Relaxed structures from a DFT study of Si on Ga's site in GaP (F-43m)

They can include metastable forms and reference structures, such as a clean host or a free molecule. Learned potentials proposed many of the starting structures, and made any amorphous part.

A periodic cell (Ga127P128Si, charge +1), relaxed in HSE06:
256
Lattice="-10.9302 10.9302 10.9302 10.9302 -10.9302 10.9302 10.9302 10.9302 -10.9302" pbc="T T T"
Ga 10.899 8.199 -8.199
Ga 8.199 10.9 -8.2
P 6.828 6.828 -6.828
P 12.294 6.848 -6.847
P 9.562 9.563 -6.82
P 6.847 12.294 -6.847
Ga 5.461 5.461 -5.461
Ga 10.926 5.472 -5.472
Ga 8.189 8.189 -5.456
Ga 5.472 10.926 -5.472
P 6.827 4.096 -4.095
P 12.295 4.106 -4.106
P 4.095 6.827 -4.096
P 9.563 6.83 -4.097
P 6.83 9.563 -4.097
P 4.105 12.296 -4.105
Ga 5.464 2.728 -2.728
Ga 10.93 2.736 -2.736
Ga 16.386 2.74 -2.74
Ga 2.728 5.464 -2.728
Ga 8.195 5.462 -2.73
Ga 13.66 5.468 -2.735
Ga 5.462 8.195 -2.73
Ga 10.928 8.197 -2.728
Ga 2.736 10.93 -2.736
Ga 8.197 10.928 -2.728
Ga 5.468 13.661 -2.735
Ga 2.74 16.386 -2.74
P 6.835 1.366 -1.366
P 12.294 1.368 -1.368
P 17.75 1.367 -1.368
P 4.083 4.083 -1.364
P 9.564 4.099 -1.366
P 15.027 4.1 -1.367
P 1.366 6.835 -1.366
P 6.825 6.825 -1.365
P 12.297 6.831 -1.366
P 4.099 9.565 -1.366
P 9.562 9.562 -1.364
P 1.368 12.295 -1.368
P 6.831 12.297 -1.366
P 4.1 15.027 -1.367
P 1.367 17.751 -1.368
P 1.319 1.32 -1.319
Si 0 0 0
Ga 5.477 0 0
Ga 10.93 0 0
Ga 16.382 0 0
Ga 2.731 2.731 0.03
Ga 8.201 2.733 0.002
Ga 13.659 2.733 -0.001
Ga 0 5.478 0
Ga 5.458 5.458 0.004
Ga 10.93 5.465 0
Ga 2.733 8.202 0.002
Ga 8.194 8.194 0.001
Ga 0 10.93 0
Ga 5.465 10.93 0
Ga 2.733 13.659 -0.002
Ga 0 16.383 0
P 1.319 -1.32 1.319
P -1.32 1.319 1.319
P 6.835 -1.366 1.367
P 12.294 -1.369 1.368
P 17.751 -1.368 1.368
P 4.109 1.368 1.368
P 9.566 1.368 1.368
P 15.025 1.366 1.367
P 1.367 4.109 1.368
P 6.833 4.1 1.367
P 12.296 4.099 1.367
P -1.366 6.835 1.367
P 4.1 6.834 1.367
P 9.564 6.831 1.366
P 1.368 9.566 1.368
P 6.831 9.564 1.366
P -1.369 12.294 1.369
P 4.099 12.296 1.367
P 1.366 15.025 1.366
P -1.368 17.751 1.367
Ga 5.464 -2.728 2.729
Ga 10.929 -2.737 2.737
Ga 16.386 -2.741 2.74
Ga 2.73 0.03 2.731
Ga 8.201 0.002 2.734
Ga 13.658 -0.002 2.734
Ga 0.03 2.731 2.731
Ga 5.474 2.74 2.741
Ga 10.931 2.736 2.737
Ga 16.396 2.728 2.729
Ga -2.728 5.464 2.729
Ga 2.74 5.475 2.74
Ga 8.2 5.468 2.736
Ga 13.665 5.462 2.73
Ga 0.002 8.202 2.734
Ga 5.468 8.2 2.735
Ga 10.932 8.197 2.729
Ga -2.737 10.929 2.737
Ga 2.736 10.931 2.737
Ga 8.197 10.932 2.729
Ga -0.002 13.659 2.734
Ga 5.461 13.666 2.73
Ga -2.74 16.386 2.74
Ga 2.728 16.396 2.728
P 6.827 -4.096 4.096
P 12.295 -4.106 4.106
P 4.082 -1.364 4.083
P 9.564 -1.366 4.099
P 15.027 -1.368 4.1
P 1.368 1.368 4.11
P 6.833 1.367 4.101
P 12.296 1.366 4.099
P -1.364 4.083 4.083
P 4.102 4.102 4.102
P 9.565 4.105 4.106
P 15.033 4.095 4.096
P -4.096 6.827 4.096
P 1.367 6.834 4.101
P 6.834 6.835 4.103
P 12.297 6.83 4.097
P -1.367 9.564 4.1
P 4.105 9.565 4.106
P 9.564 9.564 4.095
P -4.106 12.295 4.106
P 1.366 12.296 4.099
P 6.83 12.298 4.097
P -1.367 15.027 4.1
P 4.095 15.034 4.096
Ga 5.46 -5.461 5.461
Ga 10.926 -5.472 5.473
Ga 2.728 -2.728 5.465
Ga 8.195 -2.73 5.462
Ga 13.66 -2.735 5.469
Ga 0 0 5.478
Ga 5.458 0.004 5.458
Ga 10.93 0 5.465
Ga -2.729 2.728 5.464
Ga 2.74 2.741 5.475
Ga 8.2 2.735 5.469
Ga 13.665 2.73 5.462
Ga -5.461 5.461 5.461
Ga 0.004 5.458 5.458
Ga 5.469 5.47 5.47
Ga 10.934 5.472 5.472
Ga -2.731 8.195 5.462
Ga 2.735 8.2 5.469
Ga 8.202 8.202 5.466
Ga -5.473 10.926 5.472
Ga 0 10.93 5.465
Ga 5.472 10.934 5.472
Ga -2.736 13.66 5.469
Ga 2.73 13.666 5.462
P 6.828 -6.828 6.828
P 12.295 -6.848 6.848
P 4.095 -4.096 6.827
P 9.563 -4.097 6.83
P 1.366 -1.366 6.835
P 6.824 -1.366 6.825
P 12.296 -1.366 6.831
P -1.367 1.366 6.835
P 4.1 1.367 6.834
P 9.564 1.366 6.832
P -4.096 4.096 6.828
P 1.367 4.1 6.834
P 6.834 4.103 6.835
P 12.297 4.097 6.83
P -6.829 6.828 6.828
P -1.366 6.825 6.825
P 4.103 6.835 6.835
P 9.565 6.847 6.847
P -4.097 9.563 6.83
P 1.365 9.564 6.831
P 6.847 9.566 6.848
P -6.848 12.294 6.848
P -1.366 12.297 6.831
P 4.096 12.298 6.83
Ga 10.9 -8.199 8.199
Ga 8.19 -5.456 8.19
Ga 5.462 -2.73 8.195
Ga 10.928 -2.729 8.197
Ga 2.733 0.002 8.202
Ga 8.194 0 8.194
Ga 0.001 2.733 8.202
Ga 5.468 2.735 8.2
Ga 10.932 2.729 8.197
Ga -2.731 5.462 8.195
Ga 2.735 5.468 8.2
Ga 8.202 5.466 8.202
Ga -5.456 8.19 8.19
Ga 0 8.194 8.194
Ga 5.465 8.202 8.202
Ga 10.96 8.199 8.199
Ga -8.2 10.901 8.2
Ga -2.729 10.928 8.197
Ga 2.728 10.932 8.197
Ga 8.199 10.96 8.199
P 9.563 -6.821 9.563
P 6.83 -4.097 9.563
P 4.099 -1.367 9.565
P 9.562 -1.365 9.562
P 1.368 1.368 9.566
P 6.831 1.365 9.564
P -1.367 4.099 9.565
P 4.105 4.105 9.565
P 9.564 4.095 9.564
P -4.097 6.83 9.564
P 1.365 6.831 9.564
P 6.847 6.847 9.566
P -6.821 9.563 9.563
P -1.365 9.562 9.562
P 4.094 9.564 9.564
P 9.61 9.611 9.611
Ga 8.198 -8.199 10.9
Ga 5.472 -5.473 10.926
Ga 2.736 -2.737 10.93
Ga 8.197 -2.729 10.929
Ga 0 0 10.931
Ga 5.465 0 10.931
Ga -2.737 2.737 10.93
Ga 2.736 2.736 10.931
Ga 8.197 2.728 10.932
Ga -5.473 5.473 10.927
Ga 0 5.465 10.931
Ga 5.472 5.472 10.934
Ga -8.199 8.199 10.9
Ga -2.729 8.197 10.929
Ga 2.728 8.197 10.932
Ga 8.199 8.199 10.96
P 6.848 -6.848 12.295
P 4.106 -4.106 12.296
P 1.368 -1.369 12.295
P 6.831 -1.366 12.297
P -1.369 1.368 12.295
P 4.099 1.366 12.296
P -4.106 4.106 12.296
P 1.366 4.099 12.296
P 6.83 4.096 12.298
P -6.848 6.848 12.295
P -1.366 6.831 12.297
P 4.096 6.83 12.298
Ga 5.468 -2.736 13.661
Ga 2.733 -0.002 13.659
Ga -0.002 2.733 13.659
Ga 5.462 2.73 13.666
Ga -2.736 5.468 13.661
Ga 2.73 5.462 13.666
P 4.1 -1.368 15.027
P 1.366 1.366 15.025
P -1.368 4.1 15.027
P 4.095 4.095 15.033
Ga 2.74 -2.74 16.386
Ga 0 0 16.383
Ga -2.741 2.74 16.386
Ga 2.728 2.728 16.396
P 1.367 -1.367 17.751
P -1.368 1.367 17.751

A periodic cell (Ga127P128Si, charge +1), relaxed in DD-r2SCAN (10.7% exact exchange):
256
Lattice="-10.8878 10.8878 10.8878 10.8878 -10.8878 10.8878 10.8878 10.8878 -10.8878" pbc="T T T"
Ga 10.858 8.166 -8.166
Ga 8.166 10.859 -8.166
P 6.801 6.802 -6.802
P 12.247 6.82 -6.82
P 9.525 9.526 -6.794
P 6.82 12.247 -6.82
Ga 10.883 5.451 -5.451
Ga 5.45 10.884 -5.451
Ga 5.439 5.44 -5.44
Ga 8.158 8.158 -5.435
P 6.8 4.08 -4.08
P 12.247 4.089 -4.089
P 4.079 6.801 -4.08
P 9.525 6.804 -4.081
P 6.803 9.526 -4.081
P 4.089 12.248 -4.089
Ga 5.443 2.718 -2.718
Ga 10.887 2.726 -2.726
Ga 16.322 2.73 -2.729
Ga 2.717 5.444 -2.718
Ga 8.163 5.441 -2.719
Ga 13.607 5.447 -2.724
Ga 5.44 8.163 -2.719
Ga 10.886 8.165 -2.718
Ga 2.725 10.887 -2.726
Ga 8.164 10.886 -2.718
Ga 5.446 13.607 -2.724
Ga 2.729 16.323 -2.729
P 6.808 1.361 -1.361
P 12.246 1.363 -1.363
P 17.682 1.362 -1.362
P 4.067 4.068 -1.359
P 9.527 4.083 -1.361
P 14.968 4.084 -1.362
P 1.36 6.809 -1.361
P 6.798 6.798 -1.36
P 12.248 6.805 -1.36
P 4.083 9.527 -1.361
P 9.524 9.525 -1.359
P 1.362 12.247 -1.363
P 6.804 12.249 -1.36
P 4.084 14.969 -1.362
P 1.362 17.682 -1.362
P 1.317 1.317 -1.317
Si -0.001 0 0
Ga 5.456 0 0
Ga 10.887 0 0
Ga 16.319 0 0
Ga 2.721 2.721 0.029
Ga 8.169 2.723 0.002
Ga 13.605 2.723 -0.002
Ga 5.437 5.437 0.004
Ga 10.887 5.444 0
Ga -0.001 5.456 0
Ga 2.722 8.17 0.002
Ga 8.162 8.162 0.001
Ga -0.001 10.888 0
Ga 5.443 10.888 0
Ga 2.722 13.606 -0.002
Ga -0.001 16.319 0
P 1.317 -1.317 1.317
P -1.318 1.317 1.317
P 6.808 -1.361 1.361
P 12.246 -1.363 1.363
P 17.682 -1.362 1.362
P 4.093 1.362 1.362
P 9.528 1.363 1.363
P 14.966 1.361 1.361
P 1.362 4.094 1.362
P 6.807 4.084 1.362
P 12.248 4.083 1.361
P -1.362 6.809 1.361
P 4.084 6.807 1.362
P 9.526 6.805 1.36
P 1.362 9.529 1.363
P 6.804 9.527 1.36
P -1.363 12.247 1.363
P 4.083 12.248 1.361
P 1.36 14.967 1.361
P -1.363 17.682 1.362
Ga 5.443 -2.718 2.718
Ga 10.887 -2.726 2.726
Ga 16.322 -2.73 2.73
Ga 2.721 0.029 2.722
Ga 8.169 0.002 2.723
Ga 13.605 -0.002 2.723
Ga 0.029 2.722 2.722
Ga 5.453 2.73 2.73
Ga 10.888 2.726 2.726
Ga 16.332 2.718 2.718
Ga -2.718 5.444 2.718
Ga 8.168 5.447 2.725
Ga 13.612 5.441 2.72
Ga 2.729 5.453 2.73
Ga 0.001 8.17 2.723
Ga 5.447 8.168 2.725
Ga 10.889 8.165 2.718
Ga -2.726 10.887 2.726
Ga 2.725 10.888 2.726
Ga 8.164 10.89 2.718
Ga -0.002 13.606 2.723
Ga 5.44 13.612 2.72
Ga -2.73 16.323 2.73
Ga 2.717 16.332 2.718
P 6.8 -4.08 4.08
P 12.247 -4.09 4.09
P 4.067 -1.359 4.068
P 9.527 -1.361 4.083
P 14.968 -1.362 4.084
P 1.362 1.362 4.094
P 6.807 1.362 4.084
P 12.248 1.361 4.083
P -1.36 4.068 4.068
P 4.086 4.086 4.086
P 9.527 4.089 4.089
P 14.974 4.08 4.08
P -4.08 6.801 4.08
P 1.361 6.807 4.084
P 6.807 6.808 4.087
P 12.249 6.804 4.081
P -1.362 9.527 4.083
P 4.089 9.528 4.09
P 9.526 9.527 4.079
P -4.09 12.248 4.09
P 1.361 12.248 4.083
P 6.803 12.25 4.081
P -1.363 14.969 4.084
P 4.079 14.975 4.08
Ga 5.439 -5.44 5.44
Ga 2.717 -2.718 5.444
Ga 8.163 -2.72 5.441
Ga 13.607 -2.725 5.447
Ga 5.437 0.004 5.437
Ga 10.887 0 5.444
Ga -2.718 2.718 5.444
Ga 8.168 2.725 5.447
Ga 13.612 2.72 5.441
Ga -5.44 5.44 5.44
Ga 0.003 5.437 5.437
Ga 5.448 5.448 5.448
Ga -2.72 8.163 5.441
Ga 2.724 8.168 5.447
Ga 8.169 8.17 5.444
Ga -0.001 10.888 5.444
Ga -2.725 13.607 5.447
Ga 2.719 13.612 5.441
Ga 10.883 -5.451 5.451
Ga -0.001 0 5.456
Ga 2.729 2.73 5.453
Ga 10.891 5.451 5.451
Ga -5.451 10.884 5.451
Ga 5.45 10.892 5.451
P 6.801 -6.802 6.802
P 12.247 -6.82 6.82
P 4.079 -4.08 6.801
P 9.525 -4.081 6.804
P 1.36 -1.361 6.809
P 6.798 -1.36 6.798
P 12.248 -1.36 6.805
P -1.362 1.361 6.809
P 4.084 1.362 6.807
P 9.526 1.36 6.805
P -4.08 4.08 6.801
P 1.361 4.084 6.807
P 6.807 4.087 6.808
P 12.249 4.081 6.804
P -6.802 6.802 6.802
P -1.361 6.798 6.798
P 4.086 6.808 6.808
P 9.528 6.82 6.82
P -4.081 9.526 6.804
P 1.36 9.527 6.805
P 6.82 9.528 6.82
P -6.821 12.247 6.82
P -1.361 12.249 6.805
P 4.08 12.25 6.804
Ga 10.858 -8.166 8.166
Ga 8.158 -5.435 8.158
Ga 5.44 -2.72 8.163
Ga 10.886 -2.718 8.165
Ga 2.722 0.002 8.17
Ga 8.162 0 8.162
Ga 0.001 2.723 8.17
Ga 5.447 2.725 8.168
Ga 10.889 2.718 8.165
Ga -2.72 5.441 8.163
Ga 2.724 5.447 8.168
Ga 8.169 5.444 8.17
Ga -5.435 8.158 8.158
Ga 0 8.162 8.162
Ga 5.444 8.17 8.17
Ga 10.916 8.166 8.166
Ga -8.167 10.859 8.166
Ga -2.719 10.886 8.165
Ga 2.718 10.89 8.165
Ga 8.166 10.917 8.166
P 9.525 -6.794 9.526
P 6.803 -4.081 9.526
P 4.083 -1.361 9.527
P 9.524 -1.359 9.525
P 1.362 1.363 9.529
P 6.804 1.36 9.527
P -1.362 4.083 9.527
P 4.089 4.089 9.528
P 9.526 4.079 9.527
P -4.081 6.804 9.526
P 1.36 6.805 9.527
P 6.82 6.82 9.529
P -6.795 9.526 9.526
P -1.36 9.525 9.525
P 4.079 9.527 9.527
P 9.57 9.571 9.571
Ga 8.166 -8.166 10.859
Ga 5.45 -5.451 10.884
Ga 2.725 -2.726 10.887
Ga 8.164 -2.718 10.886
Ga -0.001 0 10.888
Ga 5.443 0 10.888
Ga -2.726 2.726 10.887
Ga 2.725 2.726 10.888
Ga 8.164 2.718 10.89
Ga -0.001 5.444 10.888
Ga -5.451 5.451 10.884
Ga 5.45 5.451 10.892
Ga -8.167 8.166 10.859
Ga -2.719 8.165 10.886
Ga 2.718 8.165 10.89
Ga 8.166 8.166 10.917
P 6.82 -6.82 12.247
P 4.089 -4.089 12.248
P 1.362 -1.363 12.247
P 6.804 -1.36 12.249
P -1.363 1.363 12.247
P 4.083 1.361 12.248
P -4.09 4.089 12.248
P 1.361 4.083 12.248
P 6.803 4.081 12.25
P -6.821 6.82 12.247
P -1.361 6.805 12.249
P 4.08 6.804 12.25
Ga 5.447 -2.725 13.607
Ga 2.722 -0.002 13.606
Ga -0.002 2.723 13.606
Ga 5.44 2.719 13.612
Ga -2.725 5.447 13.607
Ga 2.719 5.441 13.612
P 4.084 -1.362 14.969
P 1.36 1.361 14.967
P -1.363 4.084 14.969
P 4.079 4.08 14.975
Ga 2.729 -2.73 16.323
Ga -0.001 0 16.32
Ga -2.73 2.73 16.323
Ga 2.717 2.718 16.332
P 1.362 -1.362 17.682
P -1.363 1.362 17.682

A periodic cell (Ga127P128Si, charge +1), relaxed in r2SCAN:
256
Lattice="-10.9039 10.9039 10.9039 10.9039 -10.9039 10.9039 10.9039 10.9039 -10.9039" pbc="T T T"
Ga 10.874 8.178 -8.178
Ga 8.178 10.874 -8.178
P 6.811 6.812 -6.812
P 12.265 6.83 -6.83
P 9.539 9.54 -6.804
P 6.83 12.265 -6.83
Ga 10.899 5.459 -5.459
Ga 5.458 10.9 -5.459
Ga 5.447 5.448 -5.448
Ga 8.17 8.17 -5.443
P 6.81 4.086 -4.086
P 12.265 4.096 -4.095
P 4.085 6.811 -4.086
P 9.539 6.814 -4.087
P 6.813 9.54 -4.087
P 4.095 12.266 -4.095
Ga 5.451 2.722 -2.722
Ga 10.903 2.73 -2.73
Ga 16.346 2.734 -2.734
Ga 8.175 5.449 -2.723
Ga 2.721 5.452 -2.722
Ga 13.627 5.455 -2.729
Ga 5.448 8.175 -2.723
Ga 10.902 8.177 -2.722
Ga 2.729 10.903 -2.73
Ga 8.176 10.902 -2.722
Ga 5.455 13.627 -2.729
Ga 2.733 16.346 -2.734
P 6.818 1.363 -1.363
P 12.264 1.365 -1.365
P 17.707 1.364 -1.364
P 4.073 4.074 -1.361
P 9.541 4.089 -1.363
P 14.99 4.09 -1.364
P 1.363 6.819 -1.363
P 6.808 6.808 -1.362
P 12.266 6.815 -1.362
P 4.089 9.542 -1.363
P 9.538 9.539 -1.361
P 1.364 12.265 -1.365
P 6.814 12.267 -1.362
P 4.09 14.99 -1.364
P 1.364 17.708 -1.364
P 1.319 1.32 -1.32
Si -0.001 0 0
Ga 5.464 0 0
Ga 10.903 0 0
Ga 16.343 0 0
Ga 2.725 2.726 0.029
Ga 8.181 2.727 0.002
Ga 13.625 2.727 -0.002
Ga 5.445 5.445 0.004
Ga -0.001 5.464 0
Ga 10.903 5.452 0
Ga 2.726 8.182 0.002
Ga 8.174 8.174 0.001
Ga -0.001 10.904 0
Ga 5.451 10.904 0
Ga 2.726 13.626 -0.002
Ga -0.001 16.343 0
P 1.319 -1.32 1.32
P -1.32 1.32 1.32
P 6.818 -1.363 1.363
P 12.264 -1.365 1.365
P 17.707 -1.364 1.364
P 4.099 1.364 1.364
P 9.542 1.365 1.365
P 14.988 1.363 1.363
P 1.364 4.1 1.364
P 6.817 4.09 1.364
P 12.266 4.089 1.363
P -1.364 6.819 1.363
P 4.09 6.817 1.364
P 9.54 6.815 1.362
P 1.364 9.543 1.365
P 6.814 9.541 1.362
P -1.366 12.265 1.365
P 4.089 12.266 1.363
P 1.362 14.989 1.363
P -1.365 17.708 1.364
Ga 5.451 -2.722 2.722
Ga 10.903 -2.73 2.73
Ga 16.346 -2.734 2.734
Ga 2.725 0.029 2.726
Ga 8.181 0.002 2.727
Ga 13.625 -0.002 2.727
Ga 0.029 2.726 2.726
Ga 5.461 2.734 2.734
Ga 10.904 2.73 2.73
Ga 16.356 2.722 2.722
Ga 13.632 5.449 2.724
Ga -2.722 5.451 2.722
Ga 2.733 5.461 2.734
Ga 8.18 5.455 2.729
Ga 0.001 8.182 2.727
Ga 5.455 8.18 2.729
Ga 10.905 8.177 2.722
Ga -2.73 10.903 2.73
Ga 2.729 10.904 2.73
Ga 8.176 10.906 2.722
Ga -0.002 13.626 2.727
Ga 5.448 13.633 2.724
Ga -2.734 16.346 2.734
Ga 2.721 16.356 2.722
P 6.81 -4.086 4.086
P 12.265 -4.096 4.096
P 4.073 -1.362 4.074
P 9.541 -1.363 4.089
P 14.99 -1.364 4.09
P 1.364 1.364 4.1
P 6.817 1.364 4.09
P 12.266 1.363 4.089
P -1.362 4.074 4.074
P 4.092 4.092 4.092
P 9.541 4.096 4.095
P 14.996 4.086 4.086
P -4.086 6.811 4.086
P 1.363 6.817 4.09
P 6.817 6.818 4.093
P 12.267 6.813 4.087
P -1.364 9.541 4.089
P 4.095 9.542 4.096
P 9.54 9.541 4.085
P -4.096 12.266 4.096
P 1.363 12.266 4.089
P 6.813 12.268 4.087
P -1.365 14.99 4.09
P 4.085 14.997 4.086
Ga 5.447 -5.448 5.448
Ga 8.175 -2.723 5.449
Ga 5.445 0.004 5.445
Ga 13.632 2.723 5.449
Ga -5.448 5.448 5.448
Ga 0.004 5.445 5.445
Ga -2.724 8.175 5.449
Ga 2.723 13.633 5.449
Ga 10.899 -5.459 5.459
Ga 2.721 -2.722 5.452
Ga 13.627 -2.729 5.455
Ga -0.001 0 5.464
Ga 10.903 0 5.452
Ga -2.722 2.722 5.452
Ga 2.733 2.734 5.461
Ga 8.18 2.729 5.455
Ga 5.456 5.456 5.456
Ga 10.907 5.459 5.459
Ga 2.728 8.18 5.455
Ga 8.182 8.182 5.452
Ga -5.459 10.9 5.459
Ga -0.001 10.904 5.452
Ga 5.458 10.908 5.459
Ga -2.729 13.627 5.455
P 6.811 -6.812 6.812
P 12.265 -6.83 6.83
P 4.085 -4.086 6.811
P 9.539 -4.087 6.814
P 1.363 -1.363 6.819
P 6.808 -1.362 6.808
P 12.266 -1.362 6.815
P -1.364 1.363 6.819
P 4.09 1.364 6.817
P 9.54 1.362 6.815
P -4.086 4.086 6.811
P 1.363 4.09 6.817
P 6.817 4.093 6.818
P 12.267 4.087 6.814
P -6.812 6.812 6.812
P -1.363 6.808 6.808
P 4.092 6.818 6.818
P 9.542 6.83 6.83
P -4.087 9.54 6.814
P 1.362 9.541 6.815
P 6.829 9.542 6.83
P -6.831 12.265 6.83
P -1.363 12.267 6.815
P 4.086 12.268 6.814
Ga 10.874 -8.179 8.179
Ga 8.17 -5.443 8.17
Ga 5.448 -2.724 8.175
Ga 10.902 -2.722 8.177
Ga 2.726 0.002 8.182
Ga 8.174 0.001 8.174
Ga 0.001 2.727 8.182
Ga 5.455 2.729 8.18
Ga 10.905 2.722 8.177
Ga -2.724 5.449 8.175
Ga 2.728 5.455 8.18
Ga 8.181 5.452 8.182
Ga -5.443 8.17 8.17
Ga 0 8.174 8.174
Ga 5.452 8.182 8.182
Ga 10.933 8.178 8.178
Ga -8.179 10.875 8.178
Ga -2.723 10.902 8.177
Ga 2.722 10.906 8.177
Ga 8.178 10.933 8.178
P 9.539 -6.804 9.54
P 6.813 -4.087 9.54
P 4.089 -1.363 9.542
P 9.538 -1.361 9.539
P 1.364 1.365 9.543
P 6.814 1.362 9.541
P -1.364 4.089 9.542
P 4.095 4.095 9.542
P 9.54 4.085 9.541
P -4.087 6.814 9.54
P 1.362 6.815 9.541
P 6.829 6.83 9.542
P -6.805 9.54 9.54
P -1.362 9.539 9.539
P 4.084 9.541 9.541
P 9.583 9.584 9.584
Ga 8.178 -8.179 10.875
Ga 5.458 -5.459 10.9
Ga 2.729 -2.73 10.903
Ga 8.176 -2.722 10.902
Ga -0.001 0 10.904
Ga 5.451 0 10.904
Ga -2.73 2.73 10.903
Ga 2.729 2.73 10.905
Ga 8.176 2.722 10.906
Ga -5.459 5.459 10.9
Ga -0.001 5.452 10.904
Ga 5.458 5.459 10.908
Ga -8.179 8.178 10.875
Ga -2.723 8.177 10.902
Ga 2.722 8.177 10.906
Ga 8.178 8.178 10.933
P 6.83 -6.83 12.265
P 4.095 -4.096 12.266
P 1.364 -1.365 12.265
P 6.814 -1.363 12.267
P -1.366 1.365 12.265
P 4.089 1.363 12.266
P -4.096 4.096 12.266
P 1.362 4.089 12.266
P 6.813 4.087 12.268
P -6.831 6.83 12.265
P -1.363 6.815 12.267
P 4.086 6.813 12.268
Ga 5.455 -2.729 13.627
Ga 2.726 -0.002 13.626
Ga -0.002 2.727 13.626
Ga 5.448 2.723 13.633
Ga 2.723 5.449 13.633
Ga -2.729 5.455 13.627
P 4.09 -1.364 14.991
P 1.362 1.363 14.989
P -1.365 4.09 14.991
P 4.085 4.086 14.997
Ga 2.733 -2.734 16.347
Ga -0.001 0 16.343
Ga -2.734 2.734 16.347
Ga 2.721 2.722 16.356
P 1.364 -1.364 17.708
P -1.365 1.364 17.708
